Relaxed structures: Fm-3m NdSb(100) on P63mc AlN(10-10)

3 cells of NdSb(100) on 4 of AlN(10-10), with [001] along [1-210]; the film is strained by +3.8% and −2.9% in the plane and +0.2% along its normal. The learned potential PET-MAD placed the film on the substrate, for up to three pairs of terminations. DFT then relaxed up to 6 Å on each side of the interface, with the rest of the substrate held and the rest of the film rigid, and the same atoms of each slab alone.

The interface (56 Al, 56 N, 12 Nd and 12 Sb atoms), relaxed in r2SCAN+rVV10:
136
Lattice="-6.2031 0 0 -3.1016 -9.9436 0 0 0 43.2" pbc="T T F"
N -6.205 -6.856 7.015
N -3.103 -6.856 7.015
N -6.205 -1.884 7.015
N -3.103 -1.884 7.015
Al -6.206 -5.106 7.211
Al -3.104 -5.106 7.211
Al -6.206 -0.134 7.211
Al -3.104 -0.134 7.211
N -7.757 -9.339 7.845
N -4.655 -9.339 7.845
Al -7.755 -7.439 7.781
Al -4.653 -7.439 7.781
N -4.655 -4.367 7.845
N -1.553 -4.367 7.845
Al -4.653 -2.468 7.781
Al -1.552 -2.468 7.781
N -7.755 -6.879 9.655
N -4.654 -6.879 9.655
Al -7.755 -4.994 9.691
Al -4.654 -4.994 9.691
N -4.654 -1.907 9.655
N -1.552 -1.907 9.655
Al -4.654 -0.023 9.691
Al -1.552 -0.023 9.691
N -6.205 -9.357 10.541
N -3.103 -9.357 10.541
Al -6.204 -7.454 10.537
Al -3.103 -7.454 10.537
N -6.205 -4.386 10.541
N -3.103 -4.386 10.541
Al -6.204 -2.482 10.537
Al -3.103 -2.482 10.537
N -6.203 -6.878 12.335
N -3.102 -6.878 12.335
Al -6.203 -4.98 12.335
Al -3.102 -4.98 12.335
N -6.203 -1.906 12.335
N -3.102 -1.906 12.335
Al -6.203 -0.008 12.335
Al -3.102 -0.008 12.335
N -7.754 -9.364 13.231
N -4.652 -9.364 13.231
Al -7.754 -7.466 13.231
Al -4.652 -7.466 13.231
N -4.652 -4.392 13.231
N -1.551 -4.392 13.231
Al -4.652 -2.494 13.231
Al -1.551 -2.494 13.231
N -7.754 -6.878 15.021
N -4.652 -6.878 15.021
Al -7.754 -4.98 15.021
Al -4.652 -4.98 15.021
N -4.652 -1.906 15.021
N -1.551 -1.906 15.021
Al -4.652 -0.008 15.021
Al -1.551 -0.008 15.021
N -6.203 -9.364 15.917
N -3.102 -9.364 15.917
Al -6.203 -7.466 15.917
Al -3.102 -7.466 15.917
N -6.203 -4.392 15.917
N -3.102 -4.392 15.917
Al -6.203 -2.494 15.917
Al -3.102 -2.494 15.917
N -6.203 -6.878 17.707
N -3.102 -6.878 17.707
Al -6.203 -4.98 17.707
Al -3.102 -4.98 17.707
N -6.203 -1.906 17.707
N -3.102 -1.906 17.707
Al -6.203 -0.008 17.707
Al -3.102 -0.008 17.707
N -7.754 -9.364 18.603
N -4.652 -9.364 18.603
Al -7.754 -7.466 18.603
Al -4.652 -7.466 18.603
N -4.652 -4.392 18.603
N -1.551 -4.392 18.603
Al -4.652 -2.494 18.603
Al -1.551 -2.494 18.603
N -7.774 -6.872 20.393
N -4.634 -6.872 20.393
Al -4.636 -4.97 20.406
Al -1.567 -4.97 20.406
N -4.634 -1.907 20.404
N -1.57 -1.907 20.404
Al -4.665 -0.01 20.392
Al -1.539 -0.01 20.392
N -6.204 -9.363 21.247
Al -6.204 -7.467 21.216
N -6.203 -4.386 21.243
Al -6.204 -2.502 21.249
N -3.102 -9.355 21.301
Al -3.102 -7.465 21.317
Al -3.102 -2.506 21.339
N -3.102 -4.399 21.362
Al -6.204 -9.901 23.03
N -6.205 -6.85 22.969
Al -6.204 -4.963 23.032
N -6.204 -1.901 23.005
Al -6.205 -0.015 23.128
N -3.103 -6.876 23.194
Al -3.102 -4.959 23.247
N -3.102 -1.879 23.233
Al -7.661 -7.507 23.885
Al -4.748 -7.505 23.883
N -7.737 -9.351 23.96
N -4.672 -9.349 23.962
N -4.723 -4.402 23.996
N -1.48 -4.403 23.996
Al -4.734 -2.566 23.955
Al -1.47 -2.568 23.956
Nd -3.105 -0.637 25.891
Nd -6.196 -4.552 26.241
Nd -3.106 -8.434 26.343
Sb -6.205 -1.518 26.303
Sb -6.211 -7.561 26.443
Sb -3.096 -3.696 26.886
Sb -3.1 -1.733 29.236
Sb -3.095 -8.405 29.469
Nd -6.196 -8.288 29.502
Sb -6.199 -5.02 29.537
Nd -6.2 -1.773 29.488
Nd -3.098 -5.154 29.584
Sb -6.2 -8.394 32.645
Sb -3.099 -5.08 32.645
Sb -6.2 -1.765 32.645
Nd -3.099 -8.395 32.675
Nd -6.2 -5.08 32.675
Nd -3.099 -1.766 32.675
Nd -6.195 -8.391 35.81
Nd -3.093 -5.077 35.81
Nd -6.195 -1.762 35.81
Sb -3.094 -8.389 36.002
Sb -6.195 -5.075 36.002
Sb -3.094 -1.76 36.002

The strained slab of Fm-3m NdSb(100) alone (12 Nd and 12 Sb atoms), relaxed in r2SCAN+rVV10:
24
Lattice="-6.2031 0 0 -3.1016 -9.9436 0 0 0 23.04" pbc="T T F"
Sb -6.219 -8.383 6.711
Sb -3.117 -5.069 6.711
Sb -6.219 -1.754 6.711
Nd -3.117 -8.384 6.896
Nd -6.219 -5.069 6.896
Nd -3.117 -1.755 6.896
Nd -6.219 -8.386 9.943
Nd -3.118 -5.072 9.943
Nd -6.219 -1.757 9.943
Sb -3.117 -8.386 9.995
Sb -6.219 -5.071 9.995
Sb -3.117 -1.757 9.995
Sb -6.22 -8.389 13.137
Sb -3.118 -5.074 13.137
Sb -6.22 -1.76 13.137
Nd -3.118 -8.389 13.167
Nd -6.219 -5.075 13.167
Nd -3.118 -1.76 13.167
Nd -6.214 -8.386 16.302
Nd -3.112 -5.071 16.302
Nd -6.214 -1.757 16.302
Sb -3.113 -8.384 16.494
Sb -6.215 -5.07 16.494
Sb -3.113 -1.755 16.494
